Relaxed structures: amorphous Si78Mg22 oxynitride with 15% N

A learned potential made each cell by melting and quenching, and DFT then relaxed it at 0 K.

A cell of the glass, with its volume free (Mg8N10O53Si30), relaxed in r2SCAN+rVV10:
101
Lattice="10.9922 0 0 0 10.9922 0 0 0 10.9922" pbc="T T T"
O 10.686 5.696 0.029
Si 6.047 2.161 0.238
O 2.445 6.478 0.206
O 4.352 8.408 0.249
O 7.337 1.2 0.486
Mg 0.205 3.89 0.514
O 4.656 1.366 0.582
O 8.474 7.032 0.588
O 8.771 9.938 0.664
Mg 6.344 8.069 0.931
O 2.083 3.983 1.053
O 4.415 5.092 1.149
O 6.413 3.397 1.234
Si 9.911 6.538 1.168
O 10.907 7.865 1.215
O 1.07 1.438 1.347
Si 2.811 5.372 1.416
O 6.277 9.99 1.428
Si 7.617 10.866 1.369
Mg 3.075 2.264 1.496
O 2.079 9.19 2.001
Si 5.367 4.208 2.116
O 10.745 3.378 2.469
O 9.768 5.756 2.535
Mg 3.628 8.136 2.523
Si 0.643 8.736 2.468
O 5.63 7.61 2.732
O 10.542 9.881 2.749
O 8.268 0.254 2.812
N 2.605 6.241 2.795
Si 0.701 2.046 2.903
O 4.451 3.089 2.866
O 6.103 5.125 3.157
N 2.171 2.259 3.547
Si 10.27 4.566 3.553
Si 9.659 10.913 3.583
O 0.55 7.732 3.744
O 10.594 1.219 3.755
Si 6.041 6.586 3.893
Si 1.432 6.363 3.976
Si 3.641 2.547 4.233
O 8.894 4.123 4.298
N 0.53 5.038 4.528
O 7.569 6.532 4.487
O 3.864 8.751 4.455
N 4.438 1.249 4.946
Mg 5.13 10.188 4.869
O 9.297 10.338 5.052
Si 7.933 5.09 5.172
O 6.823 9.268 5.19
O 3.748 3.892 5.318
N 4.964 6.399 5.286
O 2.287 6.68 5.359
O 6.562 4.26 5.538
Si 3.688 7.543 5.494
Si 5.062 4.783 5.938
Si 8.186 9.52 5.89
Mg 1.741 4.684 6.143
O 8.712 5.496 6.52
Si 4.647 1.245 6.582
O 8.983 8.399 6.795
O 5.169 10.636 6.865
O 3.368 8.139 6.993
O 7.906 10.769 7.183
N 6.081 1.823 7.381
O 3.41 1.573 7.585
O 9.792 1.858 7.572
N 5.035 4.452 7.63
O 0.587 7.788 7.554
O 10.531 10.268 7.596
N 2.394 5.682 7.826
Si 2.178 7.351 7.789
Si 10.239 8.658 7.815
Si 6.331 0.201 7.915
Si 9.359 0.363 7.894
O 1.23 2.814 7.853
Si 8.756 4.994 8.034
Si 6.173 3.274 8.259
O 7.685 3.837 8.278
O 10.226 4.371 8.294
Si 10.713 2.853 8.541
Si 3.729 5.02 8.612
Si 2.55 2.311 8.716
O 8.518 6.232 9.009
O 2.377 8.003 9.345
O 8.952 0.187 9.43
O 3.231 3.631 9.37
O 6.052 10.8 9.387
N 9.761 8.504 9.524
O 4.399 6.209 9.552
O 5.9 2.885 9.8
O 2.179 1.257 9.925
Si 8.31 7.502 9.962
O 6.899 8.168 10.028
N 10.79 2.425 10.156
Si 3.557 7.34 10.341
Mg 0.751 7.311 10.442
Si 9.679 10.056 10.354
O 0.189 10.619 10.633
Si 0.734 1.167 10.739
Mg 5.013 10.414 10.944

A cell of the glass, with its volume free (Mg8N8O52Si28), relaxed in r2SCAN+rVV10:
96
Lattice="10.6355 0 0 0 10.6355 0 0 0 10.6355" pbc="T T T"
O 2.164 3.56 0.157
O 8.915 8.602 0.293
O 5.146 9.795 0.296
O 3.826 1.438 0.43
Si 3.652 3.071 0.445
O 10.578 5.252 0.416
Si 0.581 3.779 0.473
O 6.512 4.898 0.673
Mg 8.482 5.219 0.725
O 9.247 0.839 0.871
O 8.355 3.256 0.857
O 1.221 0.27 1.004
O 6.731 7.593 1.011
Si 5.048 0.573 1.093
O 6.381 1.444 1.165
Mg 4.819 7.711 1.19
Mg 1.715 9.016 1.413
O 3.974 6.127 1.747
Si 10.464 0.279 1.823
Mg 6.601 3.276 1.92
O 4.22 3.473 1.905
Si 8.86 8.578 1.949
O 0.485 3.17 1.959
O 10.393 9.277 2.169
O 9.137 6.956 2.276
O 3.382 8.76 2.34
O 5.035 0.04 2.675
Si 4.13 4.914 2.71
Mg 7.158 0.537 2.787
O 7.894 9.466 2.796
O 10.6 1.064 3.243
Si 0.94 2.376 3.29
O 5.687 4.7 3.311
O 2.516 1.987 3.38
Si 4.079 9.602 3.519
O 7.214 2.199 3.762
O 2.894 4.849 3.788
O 0.311 5.816 3.778
Si 9.413 6.316 3.776
O 8.227 5.19 3.952
O 0.699 3.414 4.503
Si 1.43 4.868 4.509
Si 6.684 5.098 4.543
O 4.984 8.717 4.519
O 3.139 10.463 4.484
Si 3.317 1.448 4.736
O 9.247 7.515 4.823
O 4.933 1.755 4.855
O 6.175 6.529 5.003
Si 6.467 2.259 5.193
N 6.434 3.92 5.736
Si 5.804 7.944 5.658
O 1.641 5.39 6.01
O 7.181 8.728 5.977
N 2.681 1.971 6.154
Si 8.552 7.896 6.236
O 0.523 0.126 6.421
O 7.163 1.405 6.442
O 8.165 6.485 6.93
Si 1.323 1.45 6.96
O 0.06 2.485 7.145
O 5.041 7.624 7.059
O 9.561 8.715 7.129
Si 5.625 4.13 7.231
N 4.137 4.976 7.304
Si 2.387 5.221 7.435
Si 0.017 9.794 7.634
Mg 3.852 1.395 7.789
O 5.446 2.604 7.789
O 1.376 8.944 7.941
Si 6.631 1.397 8.021
O 9.341 4.516 8.09
Si 4.351 6.541 8.065
N 2.669 6.698 8.231
Si 10.583 3.534 8.336
Si 8.144 5.597 8.288
N 5.469 0.237 8.356
O 2.038 1.202 8.445
O 1.372 4.349 8.361
N 6.619 4.827 8.447
O 10.148 10.526 8.937
Si 2.295 8.157 8.964
O 3.793 8.83 9.145
O 7.788 1.764 9.181
O 6.645 8.611 9.197
Si 5.293 9.54 9.283
O 4.974 6.422 9.605
N 8.444 6.502 9.676
Mg 0.836 0.891 9.854
N 10.395 2.753 9.906
Si 5.719 4.966 9.944
O 4.588 3.777 9.973
Mg 10.37 7.074 10.306
Si 7.552 7.822 10.298
O 1.491 8.013 10.388
Si 8.807 2.103 10.469

A cell of the glass, with its volume free (Mg9N10O54Si30), relaxed in r2SCAN+rVV10:
103
Lattice="10.8824 0 0 0 10.8824 0 0 0 10.8824" pbc="T T T"
O 8.603 1.096 0.135
Mg 0.08 2.577 0.061
O 10.255 4.435 0.061
O 6.517 5.514 0.204
O 2.964 7.725 0.32
O 7.3 8.033 0.358
O 9.544 6.933 0.624
Mg 5.131 4.233 0.701
O 3.265 5.222 0.828
Si 8.856 8.401 0.816
Si 9.752 5.426 1.144
O 4.348 2.423 1.185
O 1.135 10.021 1.188
Mg 9.702 0.041 1.309
Si 3.555 6.783 1.532
O 5.568 9.804 1.537
O 10.721 1.632 1.901
O 5.037 7.01 1.922
O 8.524 4.898 2.121
O 9.015 9.255 2.141
Mg 6.727 6.114 2.196
O 5.818 4.381 2.449
O 10.702 5.62 2.534
O 3.171 9.067 2.623
Si 1.637 9.612 2.703
Si 4.547 9.998 2.693
O 3.811 0.554 2.78
Si 3.708 2.142 2.778
N 2.125 2.724 2.794
O 2.599 6.422 2.848
Mg 1.593 4.654 2.934
Si 0.874 1.618 3.157
O 1.282 0.055 3.522
Si 9.256 5.596 3.496
O 0.968 8.321 3.482
O 8.151 6.774 3.61
Si 5.749 3.919 3.952
Si 1.868 7.142 4.148
N 4.644 2.681 4.16
O 5.154 9.756 4.158
O 7.254 3.561 4.483
O 0.245 2.008 4.636
O 1.17 5.741 4.682
O 5.251 5.231 4.809
Mg 8.135 8.379 4.829
N 9.655 4.762 4.916
O 6.101 7.644 5.251
O 2.845 7.533 5.361
O 2.71 1.804 5.629
Si 8.238 4.116 5.628
O 9.817 7.997 5.564
Si 5.499 9.188 5.595
Si 4.275 2.183 5.815
Si 0.197 5.132 5.912
Si 5.966 6.163 5.887
Si 1.179 2.171 5.964
O 6.945 9.755 6.057
O 5.277 1.135 6.444
O 0.916 3.731 6.399
N 7.386 5.385 6.458
O 8.622 2.892 6.627
O 4.167 9.203 6.585
Si 2.729 8.351 6.795
O 4.238 3.457 6.912
O 1.132 8.685 6.891
Si 10.555 7.766 6.951
O 0.918 1.141 7.189
O 5.112 6.428 7.232
Mg 6.79 0.35 7.29
N 0.02 6.097 7.257
Si 7.378 5.237 8.148
O 9.575 8.305 8.171
Si 8.81 2.834 8.259
N 3.006 7.65 8.349
O 9.839 10.826 8.326
Si 4.612 3.771 8.444
Si 0.075 1.079 8.556
O 6.164 4.242 8.572
Si 4.335 6.677 8.599
O 7.562 1.842 8.666
O 8.668 4.424 8.68
N 10.302 2.571 8.884
O 7.462 6.652 8.906
Mg 10.805 4.77 8.989
Si 9.01 9.585 8.978
N 3.804 5.134 9.141
N 7.376 10.141 9.127
O 4.357 2.601 9.537
O 5.253 7.52 9.719
O 1.376 9.142 9.743
Si 2.097 7.721 9.799
O 0.851 0.756 10.002
Si 7.469 0.769 9.969
O 1.403 6.216 9.969
O 1.67 3.625 10.146
Si 2.491 4.95 10.241
Si 6.666 6.874 10.298
O 5.935 0.898 10.545
O 9.519 9.355 10.543
Mg 5.512 9.642 10.547
N 3.449 0.046 10.562
Si 1.848 10.462 10.617
Si 4.38 1.421 10.692

A cell of the glass, with its volume free (Mg8N8O52Si28), relaxed in r2SCAN+rVV10:
96
Lattice="10.6595 0 0 0 10.6595 0 0 0 10.6595" pbc="T T T"
O 0.608 7.907 0.03
Si 9.915 5.125 0.178
O 9.054 6.497 0.208
Si 9.647 8.024 0.164
O 10.197 1.515 0.307
Si 1.086 1.521 0.63
Si 1.617 6.766 0.655
O 4.763 7.843 0.841
O 1.802 2.976 0.874
O 9.078 3.953 0.972
N 0.673 5.424 1.087
N 9.064 9.049 1.313
Si 7.435 8.71 1.508
O 3.134 9.826 1.779
O 2.439 7.361 1.908
Si 1.48 4.164 1.965
Si 3.749 8.333 1.954
O 1.066 0.829 2.138
O 6.57 9.896 2.196
O 4.421 2.238 2.343
Mg 4.645 4.12 2.441
O 7.301 7.328 2.384
Mg 9.913 10.387 2.526
Si 9.347 3.773 2.572
Si 2.029 10.363 2.823
O 0.254 3.591 2.935
N 2.766 4.765 2.855
O 6.266 4.945 2.93
O 8.953 5.267 3.184
Si 7.408 5.966 3.225
O 4.504 8.332 3.349
N 0.861 9.31 3.331
O 8.522 2.648 3.363
Si 4.257 1.523 3.718
Si 6.64 10.26 3.766
O 2.97 0.47 3.964
N 8.243 0.108 4.143
O 5.534 0.667 4.217
Si 2.643 5.639 4.283
O 1.262 6.624 4.598
Si 0.734 8.262 4.577
O 6.489 8.862 4.642
Si 8.54 1.679 4.7
O 7.684 6.346 4.844
O 3.931 6.478 4.76
O 3.996 2.594 4.947
Mg 9.799 5.919 4.946
O 9.847 7.908 4.947
Si 4.911 7.953 4.895
O 10.035 1.701 5.336
Mg 8.356 9.071 5.286
O 2.179 4.512 5.465
O 7.523 2.327 5.815
O 1.556 8.99 5.801
O 4.184 9.034 5.824
Si 2.794 3.067 5.911
Mg 2.958 10.46 5.902
O 1.829 1.72 6.06
Si 7 6.231 6.33
O 5.722 7.185 6.273
O 6.547 4.712 6.522
O 10.302 4.967 6.639
Si 0.279 1.488 6.683
Mg 1.318 6.074 7.002
Si 7.055 3.268 7.052
O 8.335 9.143 7.215
O 0.119 10.591 7.189
O 8.242 6.633 7.344
O 3.328 3.364 7.372
Si 1.11 9.266 7.397
Mg 4.321 8.168 7.53
O 3.099 6.314 7.689
N 0.259 7.799 7.673
Si 9.271 7.861 7.769
O 5.847 2.649 7.903
Si 9.904 3.982 7.886
N 10.617 2.481 7.952
N 2.597 9.854 7.978
O 8.294 3.59 8.052
Si 4.378 2.961 8.519
O 6.05 9.054 8.488
Si 7.574 9.558 8.731
O 7.905 0.374 9.089
O 3.905 1.544 9.113
Si 3.758 5.909 9.102
O 4.918 7.083 9.186
Si 3.143 0.087 9.338
Mg 9.332 1.566 9.304
O 10.226 4.788 9.284
O 8.918 8.456 9.316
O 4.374 4.389 9.365
O 4.227 9.744 10.013
Si 5.294 8.494 10.056
O 2.676 6.209 10.247
O 1.922 0.54 10.315
O 6.844 8.689 10.631
